Relaxed structures: amorphous SiO2/HfO2 with an oxide layer of 75% Sn and 25% B

Each slab has the added oxide between SiO2 below and HfO2 above. Learned potentials melted, quenched and relaxed it. DFT then relaxed only its middle, for up to 12 steps.

A slab (B2Hf24O111Si24Sn6), relaxed in r2SCAN:
167
Lattice="10.5 0 0 0 10.5 0 0 0 29" pbc="T T F"
O 4.016 4.548 5.2
O 1.372 5.433 5.319
O 9.2 5.596 5.272
O 5.059 8.904 5.281
O 6.581 5.103 5.406
O 3.246 7.139 5.38
O 7.426 7.683 5.446
O 7.062 10.428 5.518
O 5.934 2.507 5.564
O 8.515 2.015 5.667
O 2.529 9.743 5.658
O 0.161 3.307 5.84
Si 2.9 5.617 5.787
Si 5.436 4.038 5.872
Si 7.759 6.128 5.855
Si 6.535 8.962 5.947
O 0.315 0.647 5.97
Si 0.003 4.905 5.993
Si 3.629 8.592 5.952
Si 7.073 1.446 6.098
Si 9.963 1.967 6.37
Si 1.467 10.311 6.743
O 2.956 5.472 7.413
O 5.168 4.098 7.487
O 7.894 6.068 7.466
O 0.84 8.974 7.462
O 10.377 5.223 7.592
O 3.792 8.636 7.588
O 6.391 8.9 7.586
O 7.075 1.338 7.716
O 2.117 0.875 7.817
O 5.305 6.587 7.946
O 9.82 1.981 7.99
Si 4.356 5.309 8.211
O 4.625 1.343 8.296
Si 5.158 8.145 8.329
Si 9.157 5.873 8.445
O 9.218 9.912 8.499
Si 10.327 8.772 8.702
O 9.675 7.33 8.918
Si 9.068 0.929 9.037
Si 3.218 1.055 9.023
Si 6.172 1.591 9.147
O 6.634 3.16 9.503
O 8.732 4.919 9.659
O 3.142 10.073 9.73
O 4.242 5.083 9.804
O 7.643 0.914 9.879
O 5.106 8.328 9.915
O 0.668 9.035 10.076
O 10.054 1.158 10.318
O 2.748 2.039 10.286
Si 7.65 3.995 10.436
O 5.397 1.063 10.571
Si 2.004 9.607 10.717
O 6.64 5.015 11.204
Si 5.033 5.159 11.219
Si 4.555 8.185 11.416
O 8.559 3.09 11.466
O 2.792 8.319 11.514
Si 9.804 2.056 11.645
O 8.004 9.212 11.552
Sn 6.577 0.094 11.771
O 1.673 0.221 11.824
Si 2.089 1.842 11.784
O 0.745 2.769 11.892
O 4.75 6.661 11.873
O 4.345 4.215 12.317
O 5.156 9.283 12.358
O 0.367 8.124 12.597
Sn 9.531 9.539 12.671
O 9.604 0.99 12.869
Si 1.889 7.807 12.968
O 2.844 2.041 13.211
O 2.26 6.292 13.177
O 6.878 0.762 13.58
Sn 3.84 5.325 13.866
O 2.483 8.818 14.023
O 8.759 9.237 14.477
O 5.449 6.056 14.632
O 8.329 6.847 14.895
Sn 2.315 2.473 15.066
O 2.865 4.334 15.171
B 8.252 8.149 15.189
Hf 7.176 0.13 15.405
O 2.913 0.199 15.625
Si 2.54 9.041 15.638
Sn 6.955 5.705 15.805
O 5.304 0.181 16.045
B 4.122 0.762 16.035
O 7.583 3.945 16.114
O 0.762 2.473 16.188
O 3.817 8.221 16.184
O 7.491 8.648 16.226
O 1.094 8.671 16.248
O 3.936 2.112 16.357
O 7.933 1.396 16.576
O 6.472 6.441 17.614
Hf 7.949 2.944 17.857
O 9.566 4.332 17.931
O 2.486 4.332 17.992
O 9.512 7.004 17.966
Sn 0.739 3.181 18.078
O 2.343 7.037 18.12
O 2.603 9.548 18.113
O 9.37 9.492 18.102
O 5.922 3.717 18.181
Hf 4.095 8.13 18.162
Hf 0.664 8.254 18.212
O 5.948 9.106 18.247
Hf 4.024 3.003 18.348
Hf 7.787 8.085 18.31
O 9.807 1.913 18.659
O 2.149 1.942 18.813
O 4.474 1.269 19.244
O 7.44 1.311 19.245
Hf 6.095 5.339 19.497
O 4.408 6.559 19.46
Hf 5.991 0.025 19.641
Hf 2.609 0.222 19.641
Hf 9.284 0.276 19.573
Hf 2.428 5.648 19.576
Hf 9.501 5.597 19.553
O 7.687 6.678 19.804
O 0.67 6.799 19.873
O 0.721 9.736 19.936
O 7.81 4.133 19.957
O 0.744 4.214 19.991
O 4.168 4.115 20.06
O 4.182 9.353 20.106
O 7.745 9.363 20.088
O 2.478 0.077 21.711
O 5.981 0.076 21.709
O 9.477 0.077 21.714
O 2.479 5.325 21.7
O 5.981 5.326 21.699
O 9.479 5.325 21.698
O 2.479 2.796 21.898
O 5.977 2.797 21.899
O 9.478 2.798 21.9
O 5.978 8.05 21.903
O 9.479 8.05 21.904
O 2.479 8.051 21.904
Hf 0.729 3.911 22.181
Hf 4.228 3.91 22.183
Hf 7.727 3.912 22.181
Hf 0.729 9.165 22.196
Hf 4.23 9.163 22.194
Hf 7.729 9.164 22.195
Hf 2.478 1.327 23.293
Hf 5.978 1.325 23.293
Hf 9.477 1.329 23.295
Hf 2.478 6.572 23.286
Hf 5.978 6.573 23.286
Hf 9.478 6.571 23.286
O 0.73 0.031 23.671
O 4.233 0.029 23.668
O 7.727 0.03 23.67
O 0.729 2.473 23.71
O 4.227 2.471 23.714
O 7.726 2.473 23.712
O 0.728 5.277 23.656
O 4.23 5.276 23.656
O 7.731 5.278 23.656
O 0.729 7.717 23.715
O 4.227 7.717 23.715
O 7.726 7.718 23.714

A slab (B2Hf24O111Si24Sn6), relaxed in r2SCAN:
167
Lattice="10.5 0 0 0 10.5 0 0 0 29" pbc="T T F"
O 4.233 2.712 5.144
O 6.726 3.791 5.074
O 1.91 1.123 5.534
O 9.252 4.657 5.571
O 4.84 5.424 5.738
Si 5.255 3.833 5.76
O 0.233 6.815 5.888
O 0.331 9.541 5.91
Si 3.357 1.663 6.061
Si 7.985 3.82 6.102
O 4.16 0.255 6.288
O 8.288 2.269 6.421
O 8.543 8.26 6.363
Si 10.364 5.351 6.526
Si 10.164 8.204 6.523
Si 1.011 0.326 6.635
O 1.026 4.237 6.669
O 6.202 9.382 6.762
O 4.175 7.852 6.894
Si 4.406 6.244 7.104
Si 4.647 9.438 7.141
O 10.489 1.35 7.341
O 2.946 2.609 7.342
O 5.408 3.419 7.356
Si 7.622 9.087 7.416
O 7.623 4.59 7.493
O 3.037 5.492 7.495
Si 8.918 1.454 7.659
Si 2.288 4.052 7.67
O 8.337 10.475 7.753
O 1.908 10.267 7.86
O 9.9 5.67 8.058
O 10.433 8.205 8.137
Si 6.268 4.406 8.346
O 5.475 5.844 8.313
O 4.267 9.809 8.683
O 7.386 8.302 8.801
O 8.599 2.178 9.057
Si 10.288 6.881 9.064
Si 2.769 10.173 9.181
O 1.891 4.025 9.259
O 2.642 1.131 9.824
O 6.689 3.867 9.809
O 1.144 6.464 9.864
O 9.148 7.17 10.221
O 2.268 9.048 10.232
Si 7.752 2.725 10.296
Si 7.86 8.155 10.329
Si 1.627 5.049 10.505
O 6.878 1.506 10.858
O 8.215 9.632 10.935
O 6.631 7.617 11.297
Si 2.405 1.497 11.366
O 8.807 3.121 11.449
O 0.405 4.551 11.451
O 2.906 5.091 11.522
O 0.869 1.997 11.638
Si 7.246 0.202 11.709
O 3.531 2.595 11.683
Si 2.599 9.066 11.825
O 5.793 10.036 11.918
O 4.003 8.22 12.047
Si 10.312 3.18 12.053
O 2.683 0.146 12.208
Si 5.584 8.468 12.241
Si 3.487 3.955 12.556
O 1.457 8.372 12.745
O 7.952 0.559 13.119
O 4.967 4.333 13.073
O 10.157 3.135 13.677
O 6.014 8.324 13.824
O 2.669 3.498 13.884
O 6.882 5.614 14.228
O 2.794 6.152 14.294
Si 5.907 4.354 14.4
O 6.783 3.006 14.549
Sn 2.169 8.003 14.544
O 3.271 9.675 14.561
Sn 7.37 1.202 14.842
Sn 1.157 2.87 14.911
Sn 7.49 7.345 14.901
O 9.251 6.374 15.154
O 8.468 9.053 15.338
Sn 4.763 9.191 15.701
O 5.022 4.531 15.795
O 5.883 0.424 15.901
O 1.089 1.228 15.902
O 0.676 7.546 15.986
O 8.764 0.755 16.143
Hf 3.294 5.604 16.083
B 10.101 6.628 16.132
O 1.483 4.41 16.16
O 3.405 7.661 16.223
O 6.131 7.817 16.267
B 8.996 9.89 16.263
O 9.806 9.571 17.369
O 10.042 6.151 17.469
O 4.675 9.592 17.741
O 7.27 2.6 17.845
O 10.069 2.726 17.788
Hf 0.793 0.983 17.89
O 4.796 2.557 17.874
O 4.704 6.001 17.856
O 2.09 6.085 17.922
O 7.248 6.05 17.927
O 1.86 9.612 17.929
O 2.065 2.614 18.03
Hf 6.004 0.861 18.138
Sn 0.881 7.873 18.077
O 7.179 9.553 18.088
Hf 0.838 4.283 18.17
Hf 5.947 4.274 18.162
Hf 6.022 7.769 18.296
Hf 8.667 2.614 19.308
O 9.813 0.798 19.378
Hf 3.47 2.523 19.444
Hf 8.633 6.104 19.367
O 9.823 7.877 19.388
Hf 3.344 9.609 19.39
Hf 8.664 9.642 19.389
O 9.807 4.479 19.534
Hf 3.44 6.075 19.481
O 4.607 0.755 19.631
O 4.591 4.312 19.682
O 4.542 7.857 19.668
O 2.066 0.826 19.82
O 7.314 0.908 19.827
O 7.279 4.315 19.816
O 2.033 7.819 19.83
O 2.047 4.38 19.864
O 7.334 7.77 19.896
O 3.2 2.595 21.52
O 8.45 2.597 21.52
O 3.197 6.085 21.521
O 8.449 6.088 21.521
O 3.196 9.586 21.518
O 8.445 9.591 21.516
O 0.671 2.589 21.714
O 5.922 2.588 21.72
O 0.67 6.088 21.718
O 5.92 6.085 21.721
O 0.669 9.589 21.708
O 5.917 9.583 21.714
Hf 1.783 0.839 22
Hf 7.031 0.835 22.002
Hf 1.786 4.338 22.004
Hf 7.037 4.337 22.008
Hf 1.782 7.838 22.001
Hf 7.031 7.835 22.004
Hf 4.447 2.585 23.107
Hf 9.698 2.587 23.104
Hf 4.446 6.083 23.109
Hf 9.698 6.088 23.107
Hf 4.445 9.582 23.105
Hf 9.697 9.588 23.1
O 0.342 0.835 23.525
O 3.149 0.839 23.474
O 5.59 0.83 23.527
O 8.4 0.841 23.473
O 0.345 4.336 23.527
O 3.153 4.338 23.482
O 5.595 4.333 23.534
O 8.404 4.341 23.483
O 0.342 7.841 23.526
O 3.149 7.835 23.477
O 5.591 7.835 23.532
O 8.401 7.842 23.475

A slab (B2Hf24O111Si24Sn6), relaxed in r2SCAN:
167
Lattice="10.5 0 0 0 10.5 0 0 0 30" pbc="T T F"
O 2.177 1.953 5.396
O 4.917 3.121 5.658
O 10.025 1.533 5.814
O 7.594 2.522 5.91
O 1.139 9.95 5.916
O 7.888 10.375 6.043
Si 1.027 1.058 6.174
Si 3.613 2.255 6.169
O 4.228 0.771 6.343
O 7.317 7.693 6.44
Si 8.544 1.323 6.458
Si 6.32 3.353 6.495
O 6.665 4.953 6.502
O 0.892 7.412 6.654
O 9.104 5.886 6.775
O 3.289 8.769 6.794
O 0.946 4.78 6.996
Si 1.653 8.799 6.963
Si 7.343 9.203 7.043
Si 7.544 6.204 7.082
Si 0.102 6.146 7.304
Si 4.272 9.977 7.312
O 5.803 9.532 7.434
O 3.107 3.1 7.469
O 1.308 1.248 7.779
O 6.145 2.661 7.973
Si 2.081 4.221 8.004
O 8.712 1.345 8.103
O 8.376 9.32 8.323
O 3.034 5.487 8.359
O 1.35 9.315 8.504
O 3.615 0.023 8.697
O 7.179 6.339 8.661
Si 2.012 0.276 8.891
O 10.498 6.438 8.884
Si 8.544 0.18 9.227
O 5.21 4.531 9.248
O 1.476 3.779 9.44
Si 5.834 3.084 9.491
Si 4.05 5.56 9.583
O 4.769 6.982 9.694
Si 6.364 6.815 9.961
O 7.149 0.329 10.055
O 1.748 0.865 10.349
O 4.781 2.154 10.303
O 7.203 3.33 10.298
O 6.809 8.296 10.296
Si 10.158 6.212 10.45
O 9.594 0.352 10.491
O 9.025 5.106 10.723
Si 1.886 4.416 10.892
O 3.362 5.065 10.947
Si 6.518 9.682 11.019
O 9.901 7.657 11.121
O 0.926 5.628 11.249
O 6.638 5.819 11.216
O 4.997 10.147 11.227
Si 7.641 4.526 11.316
Si 4.791 1.207 11.638
Si 1.947 1.579 11.767
O 1.873 3.172 11.877
Si 9.625 0.509 12.134
O 3.357 1.182 12.388
Si 0.045 8.162 12.534
O 7.213 9.502 12.466
O 5.972 1.708 12.571
O 1.674 8.223 12.562
O 0.589 1.241 12.659
O 8.552 1.445 12.849
O 7.638 3.83 12.762
O 9.85 9.589 12.807
Si 7.24 2.347 13.351
O 4.979 7.34 13.534
Sn 6.75 8.071 13.691
O 0.113 4.209 13.754
O 10.148 7.236 13.76
B 2.177 7.841 13.808
O 7.707 6.394 13.921
O 2.333 6.455 14.1
O 5.152 4.189 14.324
Sn 0.531 2.497 14.522
Hf 4.279 5.859 14.661
O 2.352 8.808 14.742
O 6.928 2.334 14.912
Hf 0.27 5.799 14.919
O 2.346 2.326 15.155
B 7.74 5.905 15.193
O 6.937 8.963 15.409
O 9.612 1.856 15.657
O 6.601 5.633 15.932
O 8.911 5.718 15.88
Hf 5.85 3.51 16.174
O 3.858 4.631 16.373
O 4.248 7.195 16.36
O 0.714 4.29 16.485
O 1.035 6.939 16.468
Sn 2.466 8.466 16.692
Sn 5.662 8.736 16.827
Sn 2.55 3.067 17.023
O 4.026 9.802 17.091
O 7.737 3.526 17.195
O 4.412 2.196 17.311
Sn 9.65 2.903 17.381
O 0.961 1.962 17.715
Hf 7.781 5.491 18.051
Hf 4.203 5.734 18.117
O 6.172 7.267 18.125
O 5.847 4.657 18.204
Hf 0.726 5.789 18.156
O 1.71 9.568 18.165
O 6.323 10.035 18.238
O 9.433 7.026 18.266
O 2.614 7.17 18.339
O 2.494 4.541 18.493
O 9.621 4.551 18.56
O 9.501 9.856 18.817
Hf 4.479 0.725 18.881
Hf 0.725 0.494 19.164
O 9.352 1.843 19.194
Hf 7.82 0.366 19.356
O 2.669 1.457 19.499
O 6.136 1.706 19.491
Hf 9.537 8.058 19.93
O 4.287 9.144 19.884
O 7.633 6.234 20.04
Hf 5.989 7.949 20.02
O 0.82 6.442 20.095
O 4.378 6.39 20.098
Hf 2.478 8.139 20.075
O 7.688 8.992 20.319
O 0.789 9.075 20.451
O 4.29 3.641 20.948
O 0.816 3.634 20.962
O 7.798 3.616 21.004
O 0.675 1.13 21.178
O 4.379 1.1 21.225
O 7.906 1.082 21.24
Hf 2.577 2.591 21.346
Hf 6.019 2.635 21.399
Hf 9.552 2.679 21.42
O 2.534 7.071 21.817
O 6.036 7.07 21.811
O 9.548 7.066 21.815
Hf 0.806 5.533 22.015
Hf 4.306 5.536 22.014
Hf 7.811 5.534 22.013
O 2.555 4.547 22.512
O 9.554 4.543 22.521
O 6.056 4.55 22.51
O 2.539 9.641 22.493
O 6.044 9.642 22.481
O 9.539 9.637 22.496
Hf 0.785 0.239 23.041
Hf 4.286 0.242 23.03
Hf 7.787 0.241 23.042
O 2.545 1.577 23.195
O 6.043 1.577 23.198
O 9.546 1.573 23.213
Hf 2.542 7.973 23.622
Hf 6.042 7.978 23.617
Hf 9.545 7.97 23.623
O 0.796 6.719 23.76
O 4.295 6.722 23.754
O 7.796 6.724 23.751
O 0.791 9.159 24.342
O 4.298 9.164 24.333
O 7.785 9.162 24.342

A slab (B2Hf24O111Si24Sn6), relaxed in r2SCAN:
167
Lattice="10.5 0 0 0 10.5 0 0 0 29" pbc="T T F"
O 7.251 0.693 5.284
O 0.292 7.362 5.315
O 4.544 0.043 5.367
O 1.915 9.595 5.439
O 9.718 9.804 5.399
O 3.735 7.748 5.509
O 0.119 4.393 5.732
O 5.562 2.706 5.757
Si 5.759 1.071 5.921
Si 0.486 8.895 5.884
Si 3.477 9.357 5.89
Si 8.717 0.44 6.016
O 9.642 1.796 6.014
O 4.323 5.068 6.014
Si 0.344 5.976 6.211
Si 3.5 6.407 6.471
Si 5.507 4.121 6.629
Si 10.071 3.192 6.726
O 1.92 6.02 6.689
O 6.832 5.11 6.761
O 9.479 6.137 7.141
O 5.866 0.78 7.517
O 8.721 3.647 7.491
O 0.529 8.757 7.518
O 3.595 9.379 7.518
O 8.28 10.356 7.487
Si 8.234 5.179 7.628
O 0.654 3.058 7.943
O 4.152 6.838 7.898
O 6.113 8.684 7.904
O 5.189 3.599 8.137
Si 6.819 10.139 8.17
Si 4.563 8.34 8.322
O 0.574 0.648 8.514
Si 0.458 9.596 8.89
O 7.741 5.711 9.081
Si 0.664 2.038 9.249
O 3.025 3.897 9.626
Si 4.651 4.023 9.605
O 1.926 9.559 9.72
O 6.827 10.46 9.751
O 4.326 8.185 9.905
O 9.919 9.071 9.966
O 4.96 5.557 10.086
O 9.826 2.253 10.159
O 1.923 1.684 10.275
O 2.434 6.268 10.251
O 4.282 0.322 10.358
Si 3.96 6.735 10.517
Si 2.661 0.236 10.589
O 0.527 4.375 10.591
Si 2.08 4.734 10.655
Si 8.073 5.883 10.679
O 9.476 6.691 10.725
O 5.319 3.153 10.779
Si 5.774 10.479 10.997
O 8.409 4.352 11.127
Si 9.759 3.502 11.185
Si 10.148 8.058 11.228
O 6.983 6.54 11.667
O 5.957 9.117 11.778
O 1.096 7.812 11.861
O 6.118 1.141 12.101
O 2.527 4.502 12.189
O 4.034 7.048 12.158
O 2.493 10.342 12.169
Si 5.415 2.575 12.285
O 9.223 8.741 12.392
O 9.906 2.994 12.702
Sn 2.685 8.5 12.805
O 3.914 2.407 12.95
Sn 5.933 7.617 13.019
O 6.222 3.513 13.345
B 8.747 7.922 13.342
Si 2.845 3.539 13.44
O 9.206 6.632 13.493
O 4.445 8.893 13.945
O 7.631 8.383 14.05
O 1.534 2.89 14.099
Si 10.447 3.26 14.197
O 3.497 4.461 14.605
O 10.234 4.805 14.639
B 9.807 6.107 14.613
O 5.955 6.354 14.633
O 1.879 8.464 14.579
Sn 5.426 4.509 14.835
O 9.674 9.976 15.084
O 9.793 2.255 15.27
O 6.303 0.724 15.499
Hf 4.569 10.075 15.53
Hf 1.02 9.837 15.599
Sn 7.799 9.802 15.566
O 2.73 0.591 15.651
O 9.961 6.934 15.664
O 6.092 8.763 16.096
O 5.372 3.634 16.623
O 3.847 8.995 17.124
O 1.118 3.178 17.21
O 8.041 3.268 17.218
O 1.064 8.588 17.231
O 8.293 8.597 17.236
O 0.78 0.662 17.334
O 8.194 0.705 17.292
Sn 9.778 2.184 17.263
Hf 2.598 1.791 17.421
O 7.986 6.036 17.389
O 4.596 6.32 17.392
Sn 6.411 7.301 17.435
O 4.576 1.004 17.453
Hf 6.442 2.002 17.456
O 1.175 6.048 17.538
Hf 9.831 7.141 17.612
Hf 2.781 7.319 17.809
O 3.103 3.439 18.607
Hf 1.16 4.509 18.806
Hf 8.056 4.561 18.848
Hf 4.698 4.692 18.788
O 9.855 3.412 18.947
O 6.186 8.713 18.865
Hf 4.512 9.931 18.869
Hf 8.126 9.867 18.91
O 6.254 3.386 19.021
Hf 0.929 9.822 18.962
O 2.677 0.715 19.192
O 9.827 8.597 19.166
O 6.386 0.687 19.264
O 2.911 5.894 19.344
O 6.344 5.945 19.315
O 9.79 5.867 19.283
O 2.753 8.632 19.305
O 9.776 0.635 19.374
O 1.067 4.777 20.985
O 4.566 4.775 20.983
O 8.063 4.778 20.986
O 1.068 10.028 20.982
O 4.565 10.024 20.983
O 8.063 10.027 20.98
O 1.067 2.054 21.178
O 4.565 2.051 21.178
O 8.065 2.053 21.177
O 1.065 7.303 21.176
O 4.565 7.3 21.177
O 8.065 7.302 21.177
Hf 2.815 0.937 21.469
Hf 6.315 0.937 21.468
Hf 9.815 0.94 21.465
Hf 2.814 6.186 21.466
Hf 6.314 6.186 21.468
Hf 9.814 6.188 21.469
Hf 1.067 3.523 22.569
Hf 4.566 3.522 22.567
Hf 8.066 3.522 22.568
Hf 1.066 8.773 22.565
Hf 4.566 8.77 22.567
Hf 8.066 8.773 22.564
O 2.816 4.814 22.939
O 6.313 4.813 22.941
O 9.815 4.816 22.941
O 2.815 10.063 22.941
O 6.316 10.064 22.939
O 9.814 10.066 22.934
O 2.815 2.373 22.995
O 6.316 2.372 22.994
O 9.815 2.374 22.993
O 2.814 7.622 22.991
O 6.315 7.622 22.993
O 9.815 7.625 22.992

A slab (B2Hf24O111Si24Sn6), relaxed in r2SCAN:
167
Lattice="10.5 0 0 0 10.5 0 0 0 29" pbc="T T F"
O 6.674 5.241 5.258
O 9.338 4.465 5.399
O 5.724 2.921 5.503
O 8.583 6.984 5.488
O 5.652 0.36 5.632
O 3.814 4.537 5.714
O 0.122 8.522 5.73
O 7.84 9.416 5.726
O 0.932 2.723 5.775
Si 8.158 5.497 5.888
O 5.369 8.294 5.878
O 1.144 0.239 5.973
Si 5.435 4.437 5.957
O 3.397 1.702 6.066
O 3.029 6.829 6.095
Si 9.041 8.372 6.144
Si 5.002 1.686 6.249
Si 6.322 9.556 6.292
Si 0.051 3.935 6.353
Si 1.845 1.586 6.475
O 1.177 5.092 6.575
O 2.973 9.179 6.62
Si 1.333 9.261 6.577
Si 2.759 5.348 6.676
Si 4.019 7.942 6.71
O 5.596 4.886 7.519
O 8.157 5.403 7.516
O 9.838 3.473 7.748
O 5.412 1.902 7.794
O 8.956 8.503 7.766
O 6.14 9.698 7.91
O 1.737 1.59 8.095
O 4.577 7.365 8.147
O 0.969 8.95 8.133
O 3.217 5.222 8.259
Si 8.679 4.283 8.566
Si 4.744 5.787 8.572
O 9.903 0.354 8.828
Si 5.718 0.5 8.818
Si 9.995 9.21 8.779
O 7.448 3.324 9.024
Si 0.751 1.144 9.336
O 6.948 0.942 9.746
O 9.189 5.125 9.857
O 5.422 5.832 10.009
O 4.65 10.409 9.966
O 9.652 8.622 10.181
O 0.384 2.418 10.269
Si 6.966 2.471 10.285
O 1.454 0.119 10.406
O 5.46 3.048 10.469
O 2.892 2.968 10.797
O 1.02 4.844 10.958
Si 1.371 3.297 11.214
Si 9.988 5.291 11.26
Si 4.284 3.269 11.529
O 7.795 2.422 11.63
Si 5.369 5.936 11.609
Si 9.573 8.278 11.723
Sn 4.604 9.389 11.699
O 10.123 6.791 11.83
O 2.746 8.909 11.813
Si 1.547 9.966 11.88
O 4.286 4.816 12.059
O 5.266 7.513 12.075
O 8.061 8.384 12.257
O 6.755 5.518 12.381
O 9.348 4.483 12.466
O 0.115 9.319 12.453
O 4.552 2.16 12.66
O 1.139 3.013 12.785
O 1.769 0.498 13.083
Sn 8.205 3.182 13.358
Sn 7.322 7.035 13.487
O 5.001 10.249 13.527
Si 5.176 1.385 13.9
B 1.534 3.701 13.918
O 6.762 1.716 14.052
O 2.864 3.704 14.22
O 9.343 1.858 14.4
Hf 0.354 0.35 14.473
O 0.64 4.369 14.648
O 8.948 6.762 14.62
O 8.881 9.886 14.668
O 6.337 7.857 14.878
O 7.945 4.319 14.972
O 3.128 8.45 15.219
O 4.448 1.89 15.291
Si 3.787 3.468 15.519
O 5.076 4.441 15.5
O 0.632 9.195 15.619
Sn 7.958 0.918 15.651
Sn 4.909 8.95 15.706
Hf 9.751 5.043 15.828
O 1.086 1.476 15.857
Hf 9.316 8.307 15.875
O 6.268 10.409 16.239
O 0.203 6.792 16.497
Sn 1.873 7.955 16.735
O 7.105 2.308 16.789
Hf 6.573 4.298 16.848
O 2.93 3.404 16.869
B 0.696 2.056 17.029
O 10.328 3.151 17.047
O 8.143 7.755 17.323
O 8.847 10.355 17.294
O 3.776 10.491 17.293
O 8.481 5.015 17.388
O 5.427 8.325 17.483
Hf 5.282 1.414 17.597
O 3.13 6.893 17.7
O 5.223 3.354 18.04
O 0.977 1.432 18.256
O 6.221 5.766 18.26
O 1.168 9.298 18.333
Hf 7.038 9.352 18.296
O 6.304 0.539 18.92
Hf 3.213 3.646 18.872
Hf 7.926 6.564 18.928
Hf 4.667 7.052 19.029
Hf 2.801 10.375 18.968
O 1.345 4.175 19.066
Hf 10.014 10.433 19.062
Hf 10.069 3.522 19.163
O 3.587 1.693 19.455
O 8.879 8.876 19.547
O 9.217 1.693 19.622
O 6.548 7.939 19.556
O 3.872 5.281 19.685
O 3.684 8.775 19.668
O 9.035 5.129 19.757
O 5.095 3.425 21.312
O 10.346 3.439 21.318
O 5.102 6.92 21.32
O 10.354 6.944 21.329
O 5.101 10.422 21.317
O 10.352 10.43 21.321
O 2.565 3.428 21.505
O 7.818 3.434 21.512
O 2.572 6.931 21.517
O 7.824 6.933 21.524
O 2.571 10.428 21.514
O 7.821 10.429 21.517
Hf 3.682 1.679 21.794
Hf 8.931 1.684 21.798
Hf 3.685 5.178 21.795
Hf 8.936 5.183 21.808
Hf 3.687 8.679 21.8
Hf 8.94 8.683 21.812
Hf 1.097 3.432 22.901
Hf 6.343 3.428 22.9
Hf 1.103 6.933 22.912
Hf 6.349 6.926 22.908
Hf 1.098 10.432 22.906
Hf 6.347 10.427 22.905
O 2.241 1.683 23.324
O 5.046 1.678 23.271
O 7.488 1.68 23.323
O 10.297 1.691 23.272
O 2.247 5.178 23.323
O 5.05 5.171 23.274
O 7.493 5.176 23.333
O 10.305 5.187 23.282
O 2.247 8.684 23.329
O 5.052 8.675 23.278
O 7.493 8.68 23.335
O 10.303 8.691 23.293
